Relaxed crystal structures

Rb2Hg2PdCl8 (C2/m), relaxed in r2SCAN+rVV10:
{"group": "C2/m", "cell": {"a": 11.427, "b": 6.698, "c": 9.673, "beta": 109.42}, "sites": [["Rb", "4i", 0.3966, 0, 0.1719], ["Hg", "4i", 0.1335, 0, 0.4011], ["Pd", "2a", 0, 0, 0], ["Cl", "4i", 0.0844, 0, 0.6939], ["Cl", "4i", 0.3503, 0, 0.5051], ["Cl", "8j", 0.134, 0.2413, 0.1364]]}

HgPdCl6 (P-31c), relaxed in r2SCAN+rVV10:
{"group": "P-31c", "cell": {"a": 6.123, "c": 11.343}, "sites": [["Hg", "2b", 0, 0, 0], ["Pd", "2c", "1/3", "2/3", 0.25], ["Cl", "12i", 0.3527, 0.364, 0.1323]]}

HgPdCl6 (R-3c), relaxed in r2SCAN+rVV10:
{"group": "R-3c", "cell": {"a": 5.972, "c": 35.879}, "sites": [["Pd", "6b", 0, 0, 0], ["Hg", "6a", 0, 0, 0.25], ["Cl", "36f", 0.3054, -0.0241, 0.0376]]}

HgCl4 (I4/m), relaxed in r2SCAN+rVV10:
{"group": "I4/m", "cell": {"a": 6.155, "c": 6.786}, "sites": [["Hg", "2a", 0, 0, 0], ["Cl", "8h", 0.3327, 0.1959, 0]]}

HgPdCl6 (P-31c), relaxed in r2SCAN+rVV10:
{"group": "P-31c", "cell": {"a": 6.041, "c": 11.421}, "sites": [["Pd", "2b", 0, 0, 0], ["Hg", "2c", "1/3", "2/3", 0.25], ["Cl", "12i", 0.3319, 0.3021, 0.1163]]}

HgPdCl6 (P42/m), no spin, relaxed in r2SCAN+rVV10:
{"group": "P4_2/m", "cell": {"a": 6.028, "c": 10.276}, "sites": [["Pd", "2d", 0.5, 0, 0], ["Hg", "2e", 0, 0, 0.25], ["Cl", "8k", 0.3402, 0.2214, 0.16], ["Cl", "4j", 0.8079, 0.2303, 0]]}

Rb2PdCl6 (P-3m1), relaxed in r2SCAN+rVV10:
{"group": "P-3m1", "cell": {"a": 6.841, "c": 5.849}, "sites": [["Pd", "1a", 0, 0, 0], ["Rb", "2d", "1/3", "2/3", 0.7526], ["Cl", "6i", 0.1622, -0.1622, 0.2253]]}
